Relaxed point defects in CuIn2Mg4AgAlLiS10 (C2)

Each is one defect in a periodic cell, named by the atoms that it adds and removes. Nearby atoms may have rearranged, and its site needn't be the most stable one. Unless it was free, the lattice is the bulk crystal's, which may come from another functional.

Mg in place of one In atom (Ag9Al9Cu9In17Li9Mg37S90, charge -1), relaxed in r2SCAN:
180
Lattice="-0.0158 0 17.1214 -8.4265 13.7793 5.7004 -8.4265 -13.7793 5.7004" pbc="T T T"
Cu -0.004 0.003 0.002
S -1.339 -1.326 1.377
In -2.808 0.052 2.852
S -4.355 -6.963 4.19
S -4.092 4.152 4.151
S -4.28 -1.321 4.324
S -1.319 1.373 4.358
Li -5.642 -5.576 5.733
Mg -8.458 -2.733 5.744
Mg -2.812 -2.698 5.712
Cu -5.62 0.003 5.702
Mg -8.428 2.763 5.704
Mg -2.81 2.782 5.7
Ag -5.614 5.465 5.695
Ag -8.393 -8.267 5.772
S -4.295 1.373 7.045
S -9.817 -4.147 7.103
S -4.211 -4.124 7.089
S -6.947 -1.321 7.073
S -1.335 -1.319 7.085
S -9.914 1.367 7.052
S -7.022 9.649 7.09
S -7.155 4.166 7.246
S -9.694 6.819 7.216
S -9.976 -9.618 7.252
S -6.878 -6.927 7.257
Al -5.641 -8.253 8.525
Mg -11.195 -2.793 8.526
Mg -8.429 -10.973 8.554
Al -11.218 -8.252 8.584
Mg -8.429 -5.547 8.554
Mg -5.664 -2.793 8.581
In -8.429 0.017 8.553
In -2.82 0.041 8.558
Mg -11.236 2.778 8.554
Mg -5.622 2.778 8.552
Al -8.429 5.5 8.552
In -11.243 8.219 8.555
In -5.616 8.22 8.552
Mg -8.43 11.024 8.553
S -6.883 -9.619 9.857
S -4.342 -6.974 9.894
S -9.98 -6.925 9.85
S -9.701 4.165 9.858
S -4.086 4.161 9.857
S -7.164 6.818 9.889
S -12.65 -4.122 10.017
S -7.041 -4.146 10.004
S -9.911 -1.321 10.034
S -4.291 -1.323 10.022
S -9.838 9.648 10.016
S -12.564 1.374 10.061
S -6.944 1.367 10.053
S -1.326 1.369 10.062
Ag -8.47 -8.27 11.335
Cu -8.43 -13.777 11.404
Li -11.216 -5.571 11.371
Li -5.653 -5.534 11.363
Mg -14.048 -2.697 11.395
Mg -8.4 -2.731 11.363
Mg -2.826 -2.699 11.402
Cu -11.24 0.003 11.404
Cu -5.626 -0.003 11.404
Cu -0.012 0 11.414
Mg -14.05 2.783 11.407
Mg -8.431 2.763 11.402
Mg -2.815 2.769 11.408
Ag -11.244 5.461 11.413
Ag -5.62 5.464 11.408
Li -8.432 8.226 11.408
S -15.541 1.373 12.748
S -9.837 -4.124 12.789
S -4.223 -4.137 12.789
S -12.579 -1.321 12.783
S -6.962 -1.324 12.783
S -1.349 -1.327 12.79
S -9.921 1.371 12.756
S -4.307 1.369 12.754
S -7.027 9.648 12.797
S -9.958 -9.609 12.947
S -12.502 -6.96 12.916
S -6.893 -6.974 12.907
S -9.698 6.82 12.925
S -12.768 4.151 12.957
S -7.162 4.162 12.952
Al -11.235 -8.279 14.249
In -8.433 -5.56 14.232
Mg -8.438 -10.994 14.253
Al -5.637 -8.276 14.254
Mg -11.236 -2.757 14.253
Mg -5.632 -2.76 14.251
In -8.432 0.037 14.254
In -2.82 0.044 14.263
In -14.052 0.053 14.254
Mg -11.245 2.782 14.26
Mg -5.628 2.781 14.261
Al -8.435 5.503 14.257
In -11.259 8.223 14.258
In -5.623 8.225 14.267
Mg -8.438 11.021 14.263
S -6.901 -9.62 15.566
S -9.972 -6.962 15.587
S -4.367 -6.964 15.595
S -9.699 4.156 15.563
S -4.095 4.158 15.567
S -7.169 6.815 15.596
S -12.646 -4.132 15.724
S -7.038 -4.138 15.717
S -15.52 -1.326 15.729
S -9.906 -1.327 15.736
S -4.297 -1.327 15.731
S -9.844 9.645 15.725
S -12.558 1.362 15.769
S -6.948 1.368 15.766
S -1.34 1.37 15.774
Ag -8.439 -8.314 17.116
Li -11.237 -5.558 17.111
Li -5.638 -5.558 17.115
Mg -14.048 -2.699 17.111
Mg -8.437 -2.71 17.114
Mg -2.828 -2.699 17.117
Cu -11.242 -0.006 17.115
Cu -5.633 -0.006 17.113
Mg -14.053 2.776 17.099
Mg -8.436 2.764 17.115
Mg -2.822 2.777 17.131
Ag -11.243 5.459 17.107
Ag -5.632 5.461 17.122
Li -8.438 8.224 17.114
S -9.838 -4.138 18.51
S -4.229 -4.133 18.504
S -12.578 -1.328 18.497
S -6.968 -1.327 18.492
S -15.536 1.368 18.454
S -9.926 1.366 18.462
S -4.317 1.362 18.459
S -7.032 9.646 18.503
S -12.509 -6.965 18.631
S -6.901 -6.962 18.64
S -9.706 6.814 18.631
S -9.975 -9.62 18.662
S -12.781 4.158 18.663
S -7.175 4.157 18.667
Mg -8.437 -10.994 19.975
Al -11.24 -8.276 19.974
Al -5.64 -8.281 19.979
In -8.441 -5.56 19.993
Mg -11.242 -2.76 19.978
Mg -5.639 -2.757 19.976
In -14.055 0.043 19.966
In -8.442 0.036 19.975
Mg -11.246 2.781 19.967
Mg -5.629 2.782 19.968
Al -8.439 5.504 19.972
In -11.252 8.225 19.959
In -5.616 8.224 19.969
Mg -8.438 11.021 19.965
S -6.919 -9.608 21.283
S -9.982 -6.973 21.319
S -9.714 4.163 21.278
S -7.177 6.822 21.304
S -12.653 -4.138 21.438
S -7.038 -4.125 21.438
S -15.527 -1.327 21.439
S -9.912 -1.325 21.446
S -9.85 9.648 21.431
S -12.568 1.37 21.473
S -6.954 1.372 21.472
Mg -14.049 -2.699 22.826
Cu -11.25 -0.002 22.823
Mg -14.06 2.769 22.82
Ag -11.257 5.47 22.819
Li -8.443 8.227 22.82
Li -11.221 -5.534 22.863
S -12.584 -1.322 24.206
S -15.55 1.369 24.166
S -12.532 -6.973 24.333
S -12.789 4.162 24.371
In -14.056 0.042 25.671
S -15.541 -1.319 27.143

One Ag vacancy (Ag8Al9Cu9In18Li9Mg36S90, charge -1), relaxed in r2SCAN:
179
Lattice="-0.0158 0 17.1214 -8.4265 13.7793 5.7004 -8.4265 -13.7793 5.7004" pbc="T T T"
S -1.332 -1.32 1.377
In -2.804 0.062 2.844
S -4.352 -6.969 4.189
S -4.078 4.158 4.151
S -4.28 -1.32 4.313
S -1.308 1.384 4.34
Cu -8.426 -13.762 5.701
Li -5.664 -5.611 5.733
Mg -8.425 -2.731 5.701
Mg -2.82 -2.703 5.701
Cu -5.619 -0.004 5.698
Cu -0.009 0.004 5.696
Mg -8.425 2.765 5.7
Mg -2.805 2.769 5.692
Ag -5.61 5.458 5.693
Li -8.426 8.225 5.7
S -9.916 1.369 7.05
S -4.299 1.368 7.045
S -9.829 -4.148 7.091
S -4.223 -4.143 7.08
S -6.956 -1.329 7.075
S -1.341 -1.325 7.08
S -7.02 9.647 7.089
S -9.896 -9.511 7.183
S -6.944 -7.072 7.161
S -7.153 4.163 7.246
S -9.69 6.816 7.216
Mg -8.456 -10.925 8.506
Al -11.197 -8.308 8.523
Al -5.645 -8.259 8.527
In -8.398 -5.636 8.497
Mg -11.225 -2.773 8.547
In -8.429 0.034 8.549
Mg -5.633 -2.777 8.552
In -2.817 0.04 8.555
Mg -11.247 2.781 8.558
Mg -5.62 2.779 8.552
Al -8.428 5.499 8.553
In -11.25 8.209 8.556
In -5.619 8.221 8.557
Mg -8.433 11.024 8.554
S -6.884 -9.621 9.863
S -9.98 -6.957 9.885
S -4.357 -6.963 9.891
S -9.698 4.16 9.859
S -4.088 4.156 9.862
S -7.163 6.814 9.893
S -7.043 -4.156 9.997
S -12.647 -4.13 10.02
S -9.906 -1.323 10.028
S -4.293 -1.333 10.023
S -9.839 9.644 10.015
S -12.571 1.384 10.073
S -6.942 1.364 10.057
S -1.33 1.362 10.065
Ag -8.434 -8.314 11.39
Li -11.233 -5.556 11.397
Li -5.631 -5.554 11.399
Mg -14.046 -2.694 11.399
Mg -8.43 -2.721 11.386
Mg -2.818 -2.695 11.414
Cu -11.247 0.003 11.402
Cu -5.626 -0.01 11.407
Mg -14.093 2.839 11.371
Mg -8.432 2.763 11.407
Mg -2.814 2.768 11.422
Ag -11.245 5.46 11.409
Ag -5.62 5.464 11.417
Li -8.43 8.227 11.41
S -15.537 1.387 12.745
S -9.838 -4.13 12.797
S -4.221 -4.133 12.797
S -12.579 -1.321 12.786
S -6.968 -1.335 12.779
S -1.347 -1.323 12.798
S -9.92 1.363 12.756
S -4.309 1.357 12.754
S -7.02 9.649 12.8
S -12.504 -6.963 12.92
S -6.892 -6.966 12.927
S -9.697 6.818 12.925
S -9.966 -9.618 12.956
S -12.77 4.153 12.96
S -7.164 4.157 12.956
In -14.061 0.065 14.245
Mg -8.433 -11.002 14.261
Al -11.24 -8.281 14.259
Al -5.626 -8.282 14.263
In -8.433 -5.556 14.261
Mg -11.243 -2.75 14.261
Mg -5.624 -2.75 14.262
In -8.434 0.036 14.262
In -2.806 0.065 14.278
Mg -11.249 2.78 14.258
Mg -5.617 2.781 14.263
Al -8.433 5.5 14.261
In -11.253 8.219 14.256
In -5.613 8.219 14.265
Mg -8.434 11.023 14.261
S -6.901 -9.619 15.567
S -9.974 -6.965 15.595
S -4.363 -6.963 15.602
S -9.703 4.157 15.566
S -4.097 4.154 15.563
S -7.17 6.818 15.596
S -12.646 -4.134 15.726
S -7.029 -4.13 15.725
S -15.52 -1.324 15.725
S -9.899 -1.336 15.744
S -4.289 -1.32 15.737
S -9.847 9.649 15.722
S -12.558 1.357 15.768
S -6.947 1.364 15.766
S -1.33 1.388 15.777
Ag -8.434 -8.314 17.133
Li -11.234 -5.553 17.123
Li -5.634 -5.557 17.125
Mg -14.05 -2.695 17.108
Mg -8.436 -2.721 17.137
Mg -2.822 -2.694 17.123
Cu -11.242 -0.011 17.115
Cu -5.622 0.004 17.12
Mg -14.053 2.767 17.1
Mg -8.435 2.763 17.116
Ag -11.247 5.464 17.107
Ag -5.621 5.46 17.113
Li -8.437 8.227 17.112
Mg -2.773 2.84 17.151
S -4.295 1.385 18.448
S -9.823 -4.155 18.526
S -4.221 -4.13 18.502
S -12.574 -1.334 18.5
S -6.96 -1.322 18.495
S -15.537 1.361 18.457
S -9.925 1.362 18.464
S -7.029 9.644 18.506
S -12.509 -6.963 18.63
S -6.886 -6.958 18.638
S -9.704 6.815 18.629
S -9.982 -9.621 18.66
S -12.779 4.156 18.66
S -7.169 4.161 18.664
Mg -8.409 -10.926 20.016
Al -11.221 -8.258 19.995
Al -5.669 -8.309 19.999
In -8.467 -5.636 20.026
Mg -11.232 -2.778 19.971
Mg -5.642 -2.772 19.976
In -14.05 0.039 19.967
In -8.437 0.034 19.974
Mg -11.246 2.778 19.97
Mg -5.619 2.782 19.963
Al -8.438 5.5 19.97
In -11.248 8.221 19.965
In -5.618 8.209 19.965
Mg -8.434 11.024 19.969
S -6.971 -9.512 21.34
S -9.713 4.163 21.276
S -7.177 6.816 21.306
S -9.921 -7.072 21.362
S -12.644 -4.143 21.443
S -7.037 -4.148 21.433
S -15.526 -1.326 21.443
S -9.91 -1.33 21.449
S -9.848 9.647 21.433
S -12.568 1.367 21.476
S -6.95 1.371 21.472
Li -11.202 -5.61 22.79
Mg -14.047 -2.703 22.821
Cu -16.859 0.004 22.826
Cu -11.249 -0.005 22.824
Mg -14.061 2.768 22.83
Ag -11.257 5.458 22.83
S -12.587 -1.321 24.21
S -15.559 1.383 24.181
S -12.515 -6.969 24.333
S -12.788 4.157 24.372
In -14.063 0.061 25.679
S -15.536 -1.321 27.146

Mg in place of one Al atom (Ag9Al8Cu9In18Li9Mg37S90, charge -1), relaxed in r2SCAN:
180
Lattice="-0.0158 0 17.1214 -8.4265 13.7793 5.7004 -8.4265 -13.7793 5.7004" pbc="T T T"
Cu -0.001 -0.004 0.001
S -1.334 -1.327 1.378
In -2.806 0.036 2.851
S -4.066 4.162 4.142
S -4.359 -6.939 4.177
S -4.284 -1.32 4.325
S -1.32 1.365 4.357
Ag -8.411 -8.313 5.702
Li -5.614 -5.55 5.702
Mg -8.43 -2.688 5.705
Mg -2.814 -2.701 5.7
Cu -5.622 -0.007 5.702
Mg -8.401 2.751 5.704
Mg -2.815 2.766 5.703
Ag -5.599 5.445 5.72
S -4.275 1.338 7.045
S -9.93 1.355 7.035
S -9.83 -4.13 7.087
S -4.218 -4.126 7.1
S -6.96 -1.32 7.087
S -1.331 -1.336 7.088
S -9.763 6.936 7.114
S -6.994 9.659 7.101
S -9.952 -9.617 7.238
S -6.882 -6.957 7.227
S -7.076 4.058 7.178
Al -11.23 -8.281 8.542
Mg -5.617 2.761 8.533
In -11.249 8.238 8.498
Mg -8.428 -11.001 8.554
Al -5.628 -8.28 8.569
In -8.429 -5.552 8.556
Mg -11.234 -2.749 8.552
Mg -5.624 -2.748 8.559
In -2.802 0.033 8.559
In -8.429 0.076 8.555
Mg -11.24 2.761 8.577
Mg -8.429 5.514 8.554
In -5.607 8.238 8.611
Mg -8.428 11.002 8.555
S -6.905 -9.618 9.871
S -9.974 -6.959 9.884
S -4.358 -6.962 9.899
S -9.784 4.061 9.932
S -4.083 4.151 9.86
S -12.64 -4.127 10.01
S -7.028 -4.13 10.024
S -9.898 -1.32 10.023
S -4.282 -1.329 10.037
S -7.095 6.935 9.993
S -9.863 9.658 10.009
S -12.583 1.338 10.064
S -6.93 1.357 10.075
S -1.325 1.37 10.068
Ag -8.445 -8.317 11.408
Li -11.243 -5.551 11.407
Li -5.625 -5.554 11.41
Mg -14.043 -2.701 11.41
Mg -8.427 -2.688 11.406
Mg -2.82 -2.707 11.415
Cu -11.237 -0.006 11.407
Cu -5.62 -0.008 11.415
Cu -0.011 0.004 11.415
Mg -14.042 2.766 11.407
Mg -8.457 2.754 11.405
Mg -2.819 2.774 11.408
Ag -11.259 5.449 11.393
Ag -5.612 5.487 11.401
Li -8.426 8.27 11.411
Cu -8.431 13.775 11.408
S -9.831 -4.123 12.785
S -4.223 -4.136 12.8
S -12.572 -1.32 12.786
S -6.956 -1.326 12.798
S -1.351 -1.318 12.783
S -9.924 1.344 12.778
S -15.537 1.364 12.752
S -4.306 1.37 12.758
S -7.016 9.677 12.818
S -6.903 -6.962 12.916
S -12.498 -6.94 12.932
S -7.159 4.159 12.949
S -9.703 6.822 12.911
S -9.976 -9.617 12.955
S -12.793 4.162 12.969
Al -8.434 5.501 14.24
Mg -8.441 -10.994 14.259
Al -11.257 -8.274 14.257
Al -5.635 -8.275 14.254
In -8.446 -5.558 14.255
Mg -5.627 -2.761 14.266
Mg -11.226 -2.739 14.258
In -14.051 0.036 14.259
In -8.425 0.047 14.276
In -2.82 0.048 14.264
Mg -11.242 2.782 14.255
Mg -5.63 2.794 14.256
In -11.237 8.217 14.254
In -5.626 8.22 14.254
Mg -8.431 11.027 14.278
S -6.901 -9.619 15.563
S -9.974 -6.967 15.598
S -4.382 -6.961 15.59
S -9.707 4.167 15.559
S -4.09 4.164 15.575
S -7.17 6.815 15.587
S -12.598 -4.089 15.738
S -7.043 -4.138 15.723
S -15.523 -1.327 15.731
S -9.899 -1.318 15.747
S -4.299 -1.315 15.733
S -9.841 9.643 15.732
S -12.566 1.368 15.764
S -6.94 1.383 15.774
S -1.33 1.369 15.773
Ag -8.437 -8.32 17.118
Li -11.237 -5.552 17.115
Li -5.635 -5.551 17.116
Mg -14.038 -2.695 17.108
Mg -8.436 -2.705 17.115
Mg -2.835 -2.694 17.123
Cu -11.244 0.005 17.114
Cu -5.63 0.006 17.115
Mg -14.052 2.765 17.112
Mg -8.436 2.782 17.116
Mg -2.821 2.766 17.119
Ag -11.236 5.465 17.116
Ag -5.636 5.467 17.117
Li -8.437 8.214 17.116
S -9.831 -4.137 18.508
S -4.275 -4.088 18.493
S -12.574 -1.315 18.497
S -6.974 -1.318 18.484
S -15.544 1.368 18.458
S -9.933 1.381 18.456
S -4.307 1.367 18.466
S -7.032 9.643 18.5
S -12.49 -6.96 18.642
S -6.899 -6.966 18.633
S -9.703 6.814 18.644
S -9.973 -9.62 18.67
S -12.784 4.162 18.657
S -7.167 4.167 18.673
Mg -8.432 -10.995 19.972
Al -11.238 -8.274 19.978
Al -5.617 -8.274 19.974
In -8.427 -5.557 19.975
Mg -11.248 -2.761 19.965
Mg -5.646 -2.738 19.974
In -14.054 0.046 19.966
In -8.449 0.044 19.954
Mg -11.243 2.793 19.974
Mg -5.631 2.782 19.976
Al -8.44 5.5 19.993
In -11.248 8.22 19.976
In -5.637 8.215 19.978
Mg -8.443 11.028 19.953
S -6.897 -9.617 21.277
S -9.97 -6.961 21.315
S -9.714 4.157 21.282
S -7.17 6.82 21.321
S -12.651 -4.136 21.43
S -7.042 -4.122 21.446
S -15.524 -1.317 21.448
S -9.919 -1.326 21.433
S -9.858 9.677 21.413
S -6.95 1.342 21.451
S -12.569 1.37 21.472
Li -11.248 -5.553 22.821
Mg -14.055 -2.707 22.816
Cu -11.256 -0.009 22.815
Mg -14.054 2.774 22.823
Ag -11.26 5.482 22.832
Li -8.448 8.273 22.819
S -12.593 -1.33 24.194
S -15.549 1.369 24.163
S -12.514 -6.962 24.333
S -12.79 4.151 24.372
In -14.072 0.033 25.672
S -15.542 -1.336 27.144

One Li vacancy (Ag9Al9Cu9In18Li8Mg36S90, charge -1), relaxed in r2SCAN:
179
Lattice="-0.0158 0 17.1214 -8.4265 13.7793 5.7004 -8.4265 -13.7793 5.7004" pbc="T T T"
Cu 0 -0.002 0
S -1.335 -1.326 1.375
In -2.805 0.033 2.845
S -4.345 -6.951 4.171
S -4.085 4.17 4.164
S -4.286 -1.323 4.327
S -1.326 1.37 4.358
Ag -8.426 -8.317 5.701
Li -5.609 -5.557 5.695
Mg -8.426 -2.7 5.701
Mg -2.807 -2.707 5.692
Cu -5.62 0 5.704
Cu -0.006 0.001 5.705
Mg -8.425 2.789 5.701
Mg -2.817 2.771 5.702
Ag -5.671 5.504 5.667
S -9.913 1.369 7.043
S -9.827 -4.133 7.088
S -4.214 -4.131 7.094
S -6.954 -1.326 7.083
S -1.343 -1.323 7.084
S -4.304 1.369 7.054
S -7.051 9.632 7.066
S -9.965 -9.617 7.249
S -6.883 -6.961 7.218
S -9.616 6.865 7.175
S -7.155 4.162 7.256
Mg -11.233 2.792 8.547
Al -8.448 5.531 8.534
In -11.18 8.188 8.506
In -5.664 8.254 8.516
Mg -8.41 10.99 8.529
Mg -8.43 -11 8.554
Al -11.245 -8.274 8.552
Al -5.618 -8.279 8.555
In -8.431 -5.559 8.557
Mg -11.252 -2.769 8.557
Mg -5.619 -2.757 8.561
In -8.431 0.046 8.554
In -2.815 0.044 8.56
Mg -5.631 2.79 8.556
S -6.892 -9.618 9.859
S -9.968 -6.966 9.893
S -4.353 -6.967 9.893
S -9.7 4.16 9.855
S -4.083 4.155 9.865
S -7.155 6.815 9.888
S -12.651 -4.139 10.012
S -7.027 -4.136 10.025
S -9.902 -1.329 10.024
S -4.284 -1.327 10.037
S -9.838 9.647 10.015
S -12.552 1.372 10.051
S -6.94 1.363 10.065
S -1.324 1.37 10.065
Ag -8.429 -8.318 11.414
Li -11.255 -5.559 11.406
Li -5.616 -5.558 11.416
Mg -14.069 -2.736 11.425
Mg -8.431 -2.7 11.41
Mg -2.817 -2.707 11.429
Cu -11.237 0 11.402
Cu -5.623 -0.004 11.413
Mg -14.042 2.765 11.401
Mg -8.432 2.775 11.4
Mg -2.818 2.764 11.414
Ag -11.241 5.467 11.389
Ag -5.631 5.467 11.398
Li -8.429 8.223 11.393
S -15.533 1.37 12.75
S -9.834 -4.136 12.792
S -4.217 -4.144 12.802
S -12.571 -1.324 12.774
S -6.958 -1.328 12.794
S -1.338 -1.324 12.794
S -9.916 1.369 12.75
S -4.303 1.362 12.763
S -7.028 9.648 12.796
S -12.52 -6.966 12.922
S -6.889 -6.965 12.93
S -12.772 4.164 12.95
S -9.697 6.815 12.922
S -9.974 -9.617 12.957
S -7.158 4.158 12.96
Mg -8.433 -10.99 14.261
Al -11.257 -8.27 14.253
Al -5.609 -8.27 14.271
In -8.433 -5.557 14.261
Mg -11.255 -2.764 14.258
Mg -5.611 -2.765 14.265
In -14.051 0.027 14.251
In -8.433 0.044 14.261
In -2.816 0.027 14.272
Mg -11.242 2.778 14.256
Mg -5.624 2.778 14.265
Al -8.433 5.499 14.261
In -11.237 8.222 14.26
In -5.629 8.223 14.262
Mg -8.433 11.026 14.262
S -6.892 -9.617 15.566
S -9.976 -6.966 15.593
S -4.344 -6.967 15.602
S -9.709 4.158 15.563
S -4.094 4.164 15.573
S -7.169 6.815 15.599
S -12.648 -4.142 15.721
S -7.033 -4.136 15.731
S -15.528 -1.324 15.73
S -9.908 -1.327 15.728
S -4.295 -1.325 15.749
S -9.839 9.647 15.726
S -12.564 1.363 15.758
S -6.95 1.369 15.771
S -1.334 1.371 15.772
Cu -8.435 -13.778 17.117
Ag -8.437 -8.318 17.111
Li -11.249 -5.558 17.107
Li -5.611 -5.56 17.115
Mg -14.049 -2.706 17.095
Mg -8.436 -2.7 17.112
Mg -2.797 -2.736 17.098
Cu -11.245 -0.004 17.109
Cu -5.631 -0.001 17.12
Mg -14.049 2.763 17.109
Mg -8.434 2.775 17.123
Mg -2.825 2.765 17.122
Ag -11.236 5.467 17.125
Ag -5.627 5.468 17.133
Li -8.437 8.223 17.129
S -9.84 -4.136 18.499
S -4.216 -4.139 18.511
S -12.583 -1.326 18.487
S -6.964 -1.329 18.499
S -15.542 1.369 18.457
S -9.926 1.363 18.457
S -4.315 1.37 18.47
S -7.03 9.646 18.508
S -12.513 -6.967 18.629
S -6.897 -6.965 18.63
S -9.709 6.814 18.634
S -9.974 -9.618 18.664
S -12.784 4.155 18.658
S -7.166 4.159 18.668
Mg -8.436 -11 19.968
Al -11.248 -8.279 19.968
Al -5.621 -8.274 19.972
In -8.435 -5.559 19.966
Mg -11.248 -2.757 19.963
Mg -5.615 -2.769 19.966
In -14.052 0.045 19.964
In -8.436 0.046 19.969
Mg -11.235 2.79 19.967
Mg -5.632 2.791 19.976
Al -8.418 5.529 19.99
In -5.687 8.188 20.017
In -11.201 8.252 20.007
Mg -8.457 10.99 19.995
S -6.901 -9.617 21.274
S -9.983 -6.961 21.304
S -9.711 4.161 21.267
S -7.247 6.862 21.347
S -12.653 -4.131 21.429
S -7.04 -4.133 21.436
S -15.523 -1.323 21.44
S -9.913 -1.326 21.441
S -12.563 1.37 21.468
S -6.954 1.37 21.479
S -9.815 9.631 21.458
Li -11.258 -5.558 22.828
Mg -14.06 -2.708 22.832
Cu -11.248 0 22.82
Mg -14.049 2.772 22.822
Ag -11.191 5.506 22.86
S -12.581 -1.323 24.197
S -15.54 1.37 24.164
S -12.521 -6.952 24.352
S -12.781 4.172 24.359
In -14.061 0.033 25.678
S -15.531 -1.326 27.148
